Relaxed structures from a DFT study of F on N's site next to O on N's site in GaN (P63mc)

They can include metastable forms and reference structures, such as a clean host or a free molecule. Learned potentials proposed many of the starting structures, and made any amorphous part.

A periodic cell (FGa78N76O, charge +3), relaxed in HSE06:
156
Lattice="11.1469 -2.7582 5.178 -1.5924 -8.2745 10.356 6.3697 -5.5163 -10.356" pbc="T T T"
N 7.96 -6.437 -8.402
Ga 6.368 -7.356 -7.767
N 6.368 -7.356 -5.813
N 9.55 -7.36 -5.816
N 12.749 -7.364 -5.818
N 4.77 -4.594 -5.812
Ga 6.366 -9.192 -5.18
Ga 11.149 -6.468 -5.224
Ga 4.779 -6.437 -5.182
Ga 7.957 -6.447 -5.195
N 6.368 -9.196 -3.227
N 9.552 -9.196 -3.226
N 12.739 -9.195 -3.224
N 15.925 -9.194 -3.226
N 11.147 -6.453 -3.228
N 4.775 -6.436 -3.228
N 7.961 -6.438 -3.214
N 3.184 -3.675 -3.221
N 6.367 -3.675 -3.213
Ga 7.946 -4.605 -2.703
Ga 4.774 -10.107 -2.589
Ga 7.957 -10.115 -2.593
Ga 11.147 -10.117 -2.594
Ga 14.336 -10.115 -2.595
Ga 6.355 -7.364 -2.6
Ga 9.548 -7.37 -2.612
Ga 12.756 -7.366 -2.606
Ga 15.928 -7.359 -2.592
Ga 4.77 -4.608 -2.597
N 6.369 -12.872 -0.628
N 4.777 -10.113 -0.639
N 7.954 -10.116 -0.64
N 11.147 -10.105 -0.637
N 14.34 -10.115 -0.643
N 3.185 -7.355 -0.639
N 12.746 -7.35 -0.646
N 6.37 -7.343 -0.643
N 9.543 -7.34 -0.649
N 4.778 -4.605 -0.644
O 7.978 -4.594 -0.64
F 11.043 -4.59 -0.608
N 3.188 -1.838 -0.627
Ga 7.96 -11.957 0.009
Ga 14.336 -11.95 -0.002
Ga 4.777 -11.95 0.007
Ga 11.144 -11.949 0.003
Ga 3.19 -9.193 -0.003
Ga 6.36 -9.204 -0.001
Ga 9.54 -9.238 0
Ga 12.759 -9.228 -0.001
Ga 7.946 -6.526 0.037
Ga 4.765 -6.443 0.007
Ga 14.342 -6.442 0.014
Ga 3.171 -3.676 0.008
Ga 6.256 -3.625 0.031
Ga 1.589 -0.919 0.006
Ga 11.15 -6.691 0.087
N 14.332 -11.952 1.948
N 6.37 -9.189 1.948
N 9.553 -9.186 1.946
N 12.74 -9.189 1.946
N 7.961 -6.429 1.947
N 6.378 -3.683 1.941
N 9.547 -3.69 1.944
N 9.558 -14.711 1.961
N 4.776 -11.951 1.956
N 7.963 -11.952 1.965
N 11.146 -11.951 1.958
N 3.185 -9.192 1.952
N 1.592 -6.435 1.953
N 4.776 -6.435 1.952
N 11.146 -6.438 1.955
N 3.189 -3.679 1.951
Ga 6.364 -12.875 2.583
Ga 9.556 -12.869 2.591
Ga 12.744 -12.866 2.584
Ga 4.779 -10.113 2.582
Ga 7.958 -10.109 2.583
Ga 11.149 -10.109 2.583
Ga 14.331 -10.117 2.587
Ga 3.183 -7.355 2.587
Ga 6.354 -7.36 2.596
Ga 9.54 -7.365 2.614
Ga 12.759 -7.367 2.61
Ga 1.591 -4.592 2.583
Ga 4.767 -4.604 2.597
Ga 7.944 -4.61 2.617
Ga 11.153 -4.602 2.594
Ga 3.18 -1.841 2.582
Ga 6.375 -1.833 2.591
N 14.334 -15.633 4.544
N 6.361 -12.875 4.549
N 12.748 -12.876 4.537
N 1.595 -10.121 4.534
N 4.785 -10.116 4.539
N 7.963 -10.103 4.54
N 11.15 -10.103 4.536
N 3.181 -7.355 4.541
N 6.37 -7.351 4.54
N 9.554 -7.351 4.545
N 12.739 -7.353 4.545
N 1.59 -4.588 4.536
N 4.779 -4.596 4.541
N 7.965 -4.598 4.544
N 11.148 -4.596 4.526
N 9.556 -12.871 4.574
Ga 7.941 -11.935 5.123
Ga 11.177 -11.935 5.134
Ga 12.743 -14.712 5.176
Ga 4.767 -11.95 5.165
Ga 3.225 -9.186 5.178
Ga 6.371 -9.184 5.172
Ga 9.559 -9.19 5.174
Ga 12.744 -9.192 5.179
Ga 1.616 -6.4 5.178
Ga 4.779 -6.432 5.178
Ga 7.96 -6.437 5.186
Ga 11.146 -6.433 5.183
Ga 3.186 -3.681 5.173
Ga 6.37 -3.685 5.182
Ga 9.557 -3.679 5.185
N 12.739 -14.71 7.131
N 7.948 -11.945 7.144
N 11.159 -11.943 7.13
N 3.181 -9.194 7.129
N 6.366 -9.19 7.128
N 9.555 -9.194 7.129
N 1.587 -6.439 7.127
N 4.773 -6.435 7.129
N 7.961 -6.437 7.131
N 11.146 -6.434 7.128
Ga 9.561 -12.875 7.425
Ga 7.96 -10.084 7.741
Ga 12.756 -12.878 7.75
Ga 1.611 -10.124 7.792
Ga 4.777 -10.101 7.76
Ga 11.149 -10.094 7.751
Ga 3.185 -7.35 7.768
Ga -0.002 -7.331 7.793
Ga 6.367 -7.344 7.761
Ga 9.555 -7.347 7.762
N 4.786 -10.116 9.717
N 7.956 -10.111 9.701
N 11.139 -10.105 9.711
N 3.186 -7.352 9.721
N 9.553 -7.361 9.716
N 6.369 -7.345 9.715
Ga 7.815 -11.812 10.443
Ga 11.389 -11.81 10.449
Ga 3.176 -9.177 10.365
Ga 6.35 -9.154 10.361
Ga 9.558 -9.174 10.369
N 11.147 -11.951 12.312
N 6.374 -9.198 12.304
N 9.551 -9.199 12.309
Ga 7.963 -10.089 12.969

A periodic cell (FGa78N76O, charge +1), relaxed in HSE06:
156
Lattice="11.1469 -2.7582 5.178 -1.5924 -8.2745 10.356 6.3697 -5.5163 -10.356" pbc="T T T"
N 7.958 -6.434 -8.391
Ga 6.352 -7.364 -7.798
N 6.358 -7.36 -5.837
N 9.573 -7.371 -5.825
N 12.741 -7.341 -5.792
N 4.79 -4.591 -5.803
Ga 7.964 -6.468 -5.311
Ga 6.377 -9.193 -5.199
Ga 4.771 -6.431 -5.195
Ga 11.148 -6.426 -5.179
O 7.963 -6.621 -3.37
N 6.371 -9.218 -3.248
N 9.556 -9.225 -3.241
N 12.736 -9.193 -3.234
N 15.915 -9.188 -3.233
N 4.786 -6.433 -3.237
N 11.136 -6.432 -3.226
N 3.194 -3.682 -3.219
N 6.422 -3.729 -3.173
Ga 4.771 -10.117 -2.584
Ga 7.962 -10.132 -2.593
Ga 11.159 -10.136 -2.597
Ga 14.328 -10.114 -2.597
Ga 6.299 -7.421 -2.602
Ga 9.625 -7.427 -2.598
Ga 12.747 -7.357 -2.59
Ga 15.928 -7.35 -2.583
Ga 4.791 -4.595 -2.588
Ga 7.964 -4.744 -2.411
N 6.337 -7.397 -0.677
N 9.585 -7.401 -0.674
N 6.364 -12.869 -0.631
N 4.77 -10.119 -0.636
N 7.954 -10.111 -0.646
N 11.153 -10.119 -0.645
N 14.329 -10.105 -0.644
N 3.185 -7.346 -0.642
N 12.741 -7.345 -0.638
N 4.765 -4.586 -0.628
N 11.16 -4.586 -0.623
N 3.178 -1.831 -0.627
Ga 7.962 -6.397 -0.247
F 7.961 -3.818 -0.157
Ga 4.776 -11.949 0.014
Ga 7.949 -11.937 0.002
Ga 11.149 -11.947 0.001
Ga 14.33 -11.94 -0.004
Ga 3.185 -9.189 0.001
Ga 6.364 -9.21 0.005
Ga 9.554 -9.217 -0.002
Ga 12.735 -9.19 -0.009
Ga 4.779 -6.438 -0.002
Ga 11.144 -6.439 -0.001
Ga 14.339 -6.437 0.003
Ga 3.134 -3.674 -0.002
Ga 1.585 -0.913 0.01
Ga 6.103 -3.476 0.131
N 7.959 -6.377 1.799
N 9.545 -9.186 1.946
N 12.738 -9.192 1.944
N 1.592 -6.441 1.948
N 4.776 -6.43 1.942
N 11.147 -6.428 1.944
N 3.173 -3.68 1.948
N 9.547 -14.688 1.958
N 4.779 -11.946 1.964
N 7.954 -11.943 1.955
N 11.141 -11.944 1.956
N 14.334 -11.948 1.951
N 3.188 -9.195 1.954
N 6.372 -9.185 1.952
N 6.317 -3.641 2.011
N 9.604 -3.645 2.013
Ga 6.394 -7.328 2.536
Ga 9.526 -7.327 2.531
Ga 7.96 -4.576 2.539
Ga 6.368 -12.862 2.59
Ga 12.735 -12.856 2.593
Ga 9.544 -12.85 2.602
Ga 4.782 -10.107 2.6
Ga 7.958 -10.108 2.597
Ga 11.14 -10.102 2.586
Ga 14.323 -10.11 2.585
Ga 3.188 -7.358 2.584
Ga 12.736 -7.357 2.578
Ga 1.579 -4.603 2.578
Ga 4.749 -4.608 2.616
Ga 11.176 -4.604 2.622
Ga 3.191 -1.841 2.572
Ga 6.363 -1.796 2.627
N 12.735 -12.861 4.547
N 1.609 -10.116 4.542
N 11.142 -10.11 4.538
N 3.195 -7.362 4.537
N 6.382 -7.353 4.504
N 9.535 -7.35 4.499
N 12.722 -7.36 4.53
N 1.593 -4.601 4.53
N 7.959 -4.591 4.504
N 14.328 -15.617 4.565
N 6.373 -12.889 4.555
N 9.543 -12.863 4.558
N 4.79 -10.128 4.557
N 7.958 -10.129 4.553
N 4.776 -4.607 4.552
N 11.147 -4.599 4.561
Ga 12.74 -14.695 5.195
Ga 4.796 -11.965 5.213
Ga 7.947 -11.961 5.216
Ga 11.141 -11.944 5.182
Ga 3.201 -9.2 5.18
Ga 6.377 -9.188 5.172
Ga 9.547 -9.188 5.161
Ga 12.734 -9.198 5.174
Ga 1.607 -6.44 5.171
Ga 4.79 -6.45 5.168
Ga 7.957 -6.427 5.158
Ga 11.125 -6.446 5.162
Ga 3.186 -3.696 5.167
Ga 6.371 -3.677 5.167
Ga 9.544 -3.674 5.167
N 12.739 -14.706 7.143
N 11.137 -11.956 7.138
N 3.196 -9.208 7.132
N 6.374 -9.201 7.134
N 9.547 -9.203 7.118
N 4.785 -6.452 7.121
N 1.597 -6.446 7.123
N 7.957 -6.434 7.114
N 11.136 -6.446 7.114
N 7.912 -12.003 7.185
Ga 9.543 -7.359 7.75
Ga 9.543 -12.867 7.774
Ga 12.741 -12.867 7.768
Ga 1.604 -10.115 7.772
Ga 4.79 -10.129 7.768
Ga 7.958 -10.129 7.765
Ga 11.144 -10.112 7.761
Ga 0.006 -7.355 7.772
Ga 3.191 -7.361 7.759
Ga 6.375 -7.362 7.767
N 11.155 -10.109 9.719
N 4.732 -10.027 9.723
N 8.011 -10.032 9.72
N 3.172 -7.315 9.711
N 6.372 -7.347 9.721
N 9.56 -7.321 9.702
Ga 11.196 -11.946 10.362
Ga 6.373 -9.176 10.368
Ga 3.145 -9.121 10.359
Ga 9.598 -9.128 10.355
Ga 8.227 -11.753 10.489
N 11.159 -11.953 12.313
N 6.371 -9.187 12.32
N 9.564 -9.187 12.309
Ga 7.969 -10.075 12.985

A periodic cell (FGa78N76O, charge +3), relaxed in DD-r2SCAN (18.4% exact exchange):
156
Lattice="11.0986 -2.7462 5.1569 -1.5855 -8.2385 10.3138 6.342 -5.4924 -10.3138" pbc="T T T"
N 7.925 -6.41 -8.367
Ga 6.34 -7.325 -7.735
N 6.339 -7.325 -5.789
N 9.507 -7.329 -5.791
N 12.692 -7.333 -5.794
N 4.749 -4.575 -5.788
Ga 6.338 -9.153 -5.159
Ga 4.757 -6.41 -5.16
Ga 7.922 -6.419 -5.172
Ga 11.1 -6.44 -5.2
N 6.339 -9.157 -3.214
N 9.51 -9.157 -3.213
N 12.683 -9.157 -3.211
N 15.856 -9.155 -3.212
N 4.753 -6.409 -3.215
N 7.925 -6.41 -3.2
N 11.098 -6.425 -3.213
N 3.169 -3.66 -3.208
N 6.339 -3.66 -3.198
Ga 7.91 -4.587 -2.688
Ga 4.752 -10.065 -2.578
Ga 7.922 -10.072 -2.582
Ga 11.098 -10.074 -2.583
Ga 14.273 -10.072 -2.584
Ga 6.326 -7.334 -2.589
Ga 9.505 -7.34 -2.6
Ga 12.701 -7.336 -2.594
Ga 15.858 -7.328 -2.58
Ga 4.748 -4.589 -2.586
N 6.341 -12.817 -0.625
N 4.756 -10.07 -0.636
N 7.919 -10.072 -0.637
N 11.098 -10.061 -0.635
N 14.277 -10.072 -0.64
N 3.17 -7.324 -0.636
N 6.341 -7.311 -0.641
N 9.502 -7.306 -0.646
N 12.689 -7.318 -0.643
N 4.757 -4.586 -0.641
O 7.943 -4.576 -0.638
F 10.997 -4.572 -0.609
N 3.174 -1.831 -0.625
Ga 4.756 -11.899 0.008
Ga 7.925 -11.905 0.01
Ga 11.095 -11.897 0.004
Ga 14.273 -11.899 -0.001
Ga 3.175 -9.154 -0.002
Ga 6.332 -9.164 0
Ga 9.498 -9.196 0.001
Ga 12.702 -9.188 -0.001
Ga 7.91 -6.496 0.036
Ga 4.743 -6.417 0.007
Ga 14.279 -6.415 0.014
Ga 3.157 -3.661 0.008
Ga 6.23 -3.612 0.03
Ga 1.582 -0.915 0.008
Ga 11.102 -6.656 0.085
N 4.755 -11.9 1.949
N 14.269 -11.901 1.94
N 3.17 -9.153 1.945
N 6.341 -9.15 1.941
N 9.511 -9.146 1.938
N 12.683 -9.15 1.938
N 1.585 -6.408 1.945
N 4.754 -6.408 1.944
N 7.926 -6.401 1.938
N 11.097 -6.409 1.946
N 3.175 -3.664 1.944
N 6.351 -3.668 1.933
N 9.505 -3.676 1.934
N 9.516 -14.648 1.954
N 7.928 -11.901 1.957
N 11.097 -11.9 1.951
Ga 6.336 -12.819 2.574
Ga 9.514 -12.814 2.582
Ga 12.688 -12.811 2.574
Ga 4.758 -10.07 2.572
Ga 7.923 -10.066 2.573
Ga 11.099 -10.066 2.573
Ga 14.268 -10.074 2.577
Ga 3.169 -7.323 2.577
Ga 6.326 -7.328 2.586
Ga 9.498 -7.333 2.604
Ga 12.702 -7.335 2.599
Ga 1.584 -4.573 2.573
Ga 4.747 -4.585 2.586
Ga 7.909 -4.59 2.607
Ga 11.103 -4.582 2.585
Ga 3.166 -1.834 2.573
Ga 6.346 -1.826 2.581
N 14.271 -15.567 4.526
N 6.333 -12.82 4.532
N 12.692 -12.821 4.52
N 1.586 -10.078 4.515
N 4.762 -10.073 4.521
N 7.928 -10.06 4.523
N 11.101 -10.06 4.518
N 3.166 -7.324 4.523
N 6.342 -7.319 4.521
N 9.512 -7.32 4.526
N 12.682 -7.322 4.526
N 1.582 -4.569 4.518
N 4.758 -4.577 4.522
N 7.93 -4.579 4.525
N 11.099 -4.577 4.509
N 9.514 -12.816 4.556
Ga 4.746 -11.899 5.145
Ga 7.907 -11.884 5.106
Ga 11.127 -11.885 5.115
Ga 12.688 -14.649 5.156
Ga 9.517 -9.15 5.153
Ga 12.688 -9.153 5.158
Ga 3.209 -9.147 5.157
Ga 6.342 -9.145 5.152
Ga 1.607 -6.374 5.157
Ga 4.757 -6.406 5.158
Ga 7.924 -6.41 5.165
Ga 11.097 -6.405 5.162
Ga 3.171 -3.667 5.153
Ga 6.342 -3.67 5.161
Ga 9.515 -3.664 5.165
N 12.683 -14.647 7.102
N 7.913 -11.895 7.119
N 11.109 -11.893 7.103
N 3.165 -9.155 7.1
N 6.337 -9.151 7.1
N 9.512 -9.155 7.1
N 1.579 -6.413 7.098
N 4.751 -6.408 7.1
N 7.926 -6.409 7.102
N 11.097 -6.407 7.1
Ga 9.519 -12.82 7.406
Ga 12.701 -12.824 7.72
Ga 4.755 -10.058 7.729
Ga 11.1 -10.051 7.72
Ga 7.925 -10.04 7.711
Ga 3.17 -7.319 7.737
Ga 6.338 -7.313 7.73
Ga 9.513 -7.315 7.731
Ga 1.602 -10.081 7.76
Ga -0.003 -7.301 7.761
N 4.765 -10.073 9.678
N 7.922 -10.07 9.662
N 11.088 -10.063 9.671
N 3.171 -7.321 9.682
N 6.34 -7.314 9.676
N 9.51 -7.33 9.676
Ga 3.162 -9.138 10.324
Ga 6.322 -9.116 10.319
Ga 9.516 -9.135 10.327
Ga 7.784 -11.765 10.398
Ga 11.333 -11.763 10.404
N 11.097 -11.901 12.261
N 6.346 -9.159 12.254
N 9.509 -9.16 12.259
Ga 7.928 -10.048 12.916

A periodic cell (FGa78N76O, charge +1), relaxed in DD-r2SCAN (18.4% exact exchange):
156
Lattice="11.0986 -2.7462 5.1569 -1.5855 -8.2385 10.3138 6.342 -5.4924 -10.3138" pbc="T T T"
N 7.924 -6.409 -8.354
Ga 6.325 -7.334 -7.763
N 6.331 -7.33 -5.81
N 9.531 -7.341 -5.799
N 12.686 -7.311 -5.766
N 4.771 -4.573 -5.777
Ga 7.93 -6.442 -5.284
Ga 6.35 -9.156 -5.177
Ga 4.751 -6.405 -5.172
Ga 11.1 -6.4 -5.156
O 7.929 -6.593 -3.353
N 6.344 -9.181 -3.234
N 9.514 -9.188 -3.227
N 12.681 -9.155 -3.219
N 15.846 -9.15 -3.218
N 4.766 -6.407 -3.223
N 11.088 -6.407 -3.211
N 3.181 -3.668 -3.204
N 6.397 -3.718 -3.154
Ga 4.752 -10.076 -2.571
Ga 7.928 -10.092 -2.581
Ga 11.111 -10.095 -2.584
Ga 14.266 -10.072 -2.585
Ga 6.274 -7.392 -2.591
Ga 9.583 -7.398 -2.587
Ga 12.692 -7.327 -2.578
Ga 15.86 -7.32 -2.569
Ga 4.771 -4.578 -2.575
Ga 7.93 -4.729 -2.392
N 6.311 -7.367 -0.674
N 9.543 -7.371 -0.671
N 6.337 -12.816 -0.627
N 4.75 -10.076 -0.631
N 7.92 -10.07 -0.642
N 11.104 -10.077 -0.641
N 14.267 -10.063 -0.639
N 3.172 -7.317 -0.638
N 12.686 -7.315 -0.634
N 4.747 -4.568 -0.624
N 11.11 -4.568 -0.619
N 3.165 -1.826 -0.623
Ga 7.928 -6.363 -0.251
F 7.927 -3.787 -0.15
Ga 4.757 -11.898 0.016
Ga 7.915 -11.888 0.004
Ga 11.101 -11.897 0.003
Ga 14.269 -11.89 -0.002
Ga 3.172 -9.151 0.003
Ga 6.338 -9.171 0.007
Ga 9.511 -9.178 0
Ga 12.68 -9.152 -0.007
Ga 4.76 -6.413 -0.001
Ga 11.095 -6.414 0
Ga 14.277 -6.411 0.005
Ga 3.122 -3.661 0
Ga 1.578 -0.911 0.013
Ga 6.079 -3.462 0.132
N 7.925 -6.348 1.789
N 7.92 -11.893 1.949
N 11.092 -11.894 1.949
N 14.272 -11.898 1.944
N 3.174 -9.157 1.948
N 12.683 -9.154 1.938
N 6.345 -9.147 1.946
N 9.504 -9.147 1.94
N 1.586 -6.415 1.941
N 4.755 -6.404 1.935
N 11.1 -6.402 1.937
N 3.16 -3.666 1.941
N 9.506 -14.626 1.952
N 4.759 -11.896 1.958
N 6.29 -3.627 2.005
N 9.563 -3.631 2.006
Ga 6.368 -7.297 2.525
Ga 9.484 -7.296 2.521
Ga 7.926 -4.557 2.53
Ga 6.341 -12.809 2.582
Ga 9.503 -12.796 2.595
Ga 12.68 -12.802 2.585
Ga 4.762 -10.066 2.592
Ga 7.924 -10.066 2.589
Ga 11.092 -10.06 2.578
Ga 14.262 -10.069 2.576
Ga 3.175 -7.329 2.576
Ga 12.681 -7.327 2.569
Ga 1.573 -4.585 2.569
Ga 4.729 -4.591 2.607
Ga 11.128 -4.587 2.614
Ga 3.177 -1.835 2.565
Ga 6.336 -1.79 2.619
N 14.267 -15.551 4.548
N 6.346 -12.835 4.539
N 9.502 -12.809 4.542
N 12.681 -12.807 4.53
N 1.602 -10.074 4.525
N 4.77 -10.087 4.541
N 7.924 -10.088 4.537
N 11.094 -10.068 4.521
N 3.182 -7.333 4.52
N 6.355 -7.323 4.486
N 9.494 -7.32 4.481
N 12.668 -7.33 4.513
N 1.587 -4.584 4.512
N 4.756 -4.589 4.535
N 7.925 -4.573 4.487
N 11.1 -4.581 4.544
Ga 9.506 -9.15 5.142
Ga 4.771 -6.424 5.148
Ga 7.923 -6.401 5.139
Ga 11.077 -6.42 5.142
Ga 3.172 -3.682 5.147
Ga 6.344 -3.663 5.148
Ga 9.503 -3.66 5.149
Ga 12.686 -14.633 5.176
Ga 4.777 -11.915 5.197
Ga 7.912 -11.912 5.199
Ga 11.093 -11.895 5.163
Ga 3.188 -9.162 5.161
Ga 12.679 -9.16 5.154
Ga 6.35 -9.149 5.153
Ga 1.601 -6.415 5.152
N 12.685 -14.644 7.116
N 11.089 -11.906 7.111
N 3.184 -9.171 7.104
N 6.347 -9.164 7.107
N 9.506 -9.166 7.091
N 1.591 -6.422 7.095
N 4.765 -6.426 7.093
N 7.923 -6.408 7.086
N 11.088 -6.42 7.086
N 7.876 -11.956 7.161
Ga 9.502 -12.814 7.745
Ga 12.686 -12.813 7.738
Ga 1.597 -10.074 7.743
Ga 4.77 -10.088 7.74
Ga 7.924 -10.087 7.736
Ga 11.096 -10.07 7.732
Ga 0.006 -7.325 7.742
Ga 3.178 -7.332 7.729
Ga 6.348 -7.332 7.737
Ga 9.501 -7.33 7.72
N 11.107 -10.067 9.681
N 4.711 -9.984 9.686
N 7.977 -9.989 9.682
N 3.158 -7.285 9.673
N 6.345 -7.317 9.682
N 9.519 -7.29 9.664
Ga 11.147 -11.897 10.322
Ga 3.131 -9.083 10.319
Ga 6.346 -9.138 10.327
Ga 9.558 -9.09 10.315
Ga 8.19 -11.703 10.448
N 11.111 -11.903 12.265
N 6.344 -9.149 12.271
N 9.523 -9.15 12.26
Ga 7.935 -10.033 12.934

A periodic cell (FGa78N76O, charge +3), relaxed in r2SCAN:
156
Lattice="11.1433 -2.7573 5.1844 -1.5919 -8.2718 10.3687 6.3676 -5.5145 -10.3687" pbc="T T T"
N 7.957 -6.436 -8.413
Ga 6.365 -7.354 -7.775
N 6.365 -7.354 -5.821
N 9.546 -7.358 -5.824
N 12.743 -7.362 -5.826
N 4.769 -4.594 -5.82
Ga 6.364 -9.19 -5.185
Ga 11.144 -6.464 -5.226
Ga 4.777 -6.436 -5.186
Ga 7.954 -6.445 -5.199
N 6.365 -9.194 -3.232
N 9.549 -9.194 -3.231
N 12.734 -9.193 -3.229
N 15.919 -9.192 -3.231
N 11.143 -6.452 -3.231
N 4.773 -6.435 -3.233
N 7.957 -6.437 -3.219
N 3.182 -3.675 -3.226
N 6.364 -3.675 -3.217
Ga 7.943 -4.605 -2.702
Ga 4.772 -10.104 -2.59
Ga 7.954 -10.112 -2.595
Ga 11.143 -10.114 -2.596
Ga 14.331 -10.113 -2.597
Ga 6.352 -7.363 -2.601
Ga 9.544 -7.369 -2.613
Ga 12.752 -7.365 -2.607
Ga 15.922 -7.357 -2.594
Ga 4.768 -4.608 -2.598
N 9.54 -7.337 -0.651
N 6.367 -12.868 -0.63
N 4.775 -10.111 -0.64
N 7.951 -10.113 -0.641
N 11.143 -10.102 -0.639
N 14.334 -10.112 -0.645
N 3.183 -7.353 -0.64
N 6.367 -7.341 -0.645
N 12.742 -7.348 -0.648
N 4.776 -4.605 -0.645
O 7.975 -4.595 -0.642
F 11.046 -4.589 -0.618
N 3.186 -1.839 -0.63
Ga 7.957 -11.953 0.01
Ga 4.775 -11.947 0.009
Ga 11.139 -11.945 0.005
Ga 14.331 -11.947 0
Ga 3.188 -9.191 -0.001
Ga 6.358 -9.201 0.002
Ga 9.537 -9.234 0.002
Ga 12.753 -9.226 0.001
Ga 7.942 -6.523 0.039
Ga 4.763 -6.442 0.009
Ga 14.337 -6.441 0.015
Ga 3.169 -3.676 0.009
Ga 6.254 -3.626 0.032
Ga 1.588 -0.919 0.007
Ga 11.147 -6.685 0.087
N 14.327 -11.949 1.95
N 9.549 -9.184 1.949
N 12.735 -9.187 1.949
N 7.957 -6.428 1.949
N 6.375 -3.682 1.944
N 9.543 -3.69 1.946
N 9.554 -14.707 1.962
N 4.773 -11.948 1.958
N 7.959 -11.949 1.965
N 11.142 -11.948 1.96
N 3.183 -9.19 1.954
N 6.367 -9.187 1.951
N 1.591 -6.434 1.954
N 4.773 -6.434 1.954
N 11.142 -6.436 1.957
N 3.187 -3.679 1.953
Ga 6.362 -12.871 2.588
Ga 9.552 -12.866 2.595
Ga 12.739 -12.862 2.589
Ga 4.777 -10.111 2.587
Ga 7.954 -10.107 2.588
Ga 11.144 -10.107 2.588
Ga 14.326 -10.115 2.593
Ga 3.181 -7.353 2.592
Ga 6.35 -7.359 2.601
Ga 9.537 -7.363 2.618
Ga 12.754 -7.365 2.614
Ga 1.589 -4.592 2.588
Ga 4.765 -4.603 2.601
Ga 7.94 -4.609 2.621
Ga 11.149 -4.601 2.598
Ga 3.178 -1.841 2.587
Ga 6.371 -1.833 2.596
N 14.329 -15.629 4.549
N 12.743 -12.872 4.543
N 1.593 -10.119 4.538
N 4.781 -10.113 4.544
N 7.96 -10.101 4.546
N 11.146 -10.101 4.542
N 3.179 -7.353 4.546
N 12.734 -7.352 4.55
N 6.367 -7.349 4.545
N 9.55 -7.35 4.55
N 1.588 -4.588 4.541
N 4.777 -4.595 4.546
N 7.962 -4.597 4.548
N 11.143 -4.595 4.53
N 6.358 -12.871 4.554
N 9.552 -12.868 4.576
Ga 7.939 -11.933 5.134
Ga 11.17 -11.934 5.144
Ga 12.738 -14.708 5.184
Ga 4.765 -11.947 5.173
Ga 3.221 -9.184 5.186
Ga 6.368 -9.183 5.18
Ga 9.555 -9.188 5.182
Ga 12.739 -9.191 5.187
Ga 1.614 -6.4 5.187
Ga 4.777 -6.431 5.186
Ga 7.956 -6.436 5.193
Ga 11.141 -6.431 5.19
Ga 3.184 -3.681 5.181
Ga 6.367 -3.684 5.189
Ga 9.554 -3.678 5.192
N 12.734 -14.706 7.139
N 11.155 -11.94 7.14
N 3.179 -9.192 7.137
N 6.363 -9.188 7.136
N 9.551 -9.191 7.137
N 1.586 -6.438 7.135
N 4.771 -6.434 7.137
N 7.958 -6.435 7.138
N 11.142 -6.433 7.136
N 7.945 -11.942 7.154
Ga 9.558 -12.872 7.454
Ga 12.751 -12.876 7.762
Ga 1.61 -10.122 7.802
Ga 4.775 -10.098 7.771
Ga 7.957 -10.081 7.752
Ga 11.144 -10.092 7.762
Ga -0.003 -7.329 7.803
Ga 3.183 -7.349 7.779
Ga 6.364 -7.343 7.772
Ga 9.551 -7.345 7.773
N 4.784 -10.113 9.728
N 7.954 -10.108 9.712
N 11.133 -10.103 9.722
N 3.184 -7.35 9.732
N 9.549 -7.359 9.727
N 6.366 -7.343 9.726
Ga 3.174 -9.175 10.379
Ga 6.347 -9.152 10.376
Ga 9.555 -9.171 10.384
Ga 7.813 -11.808 10.457
Ga 11.378 -11.812 10.46
N 11.142 -11.948 12.326
N 6.371 -9.195 12.319
N 9.548 -9.196 12.324
Ga 7.96 -10.086 12.986
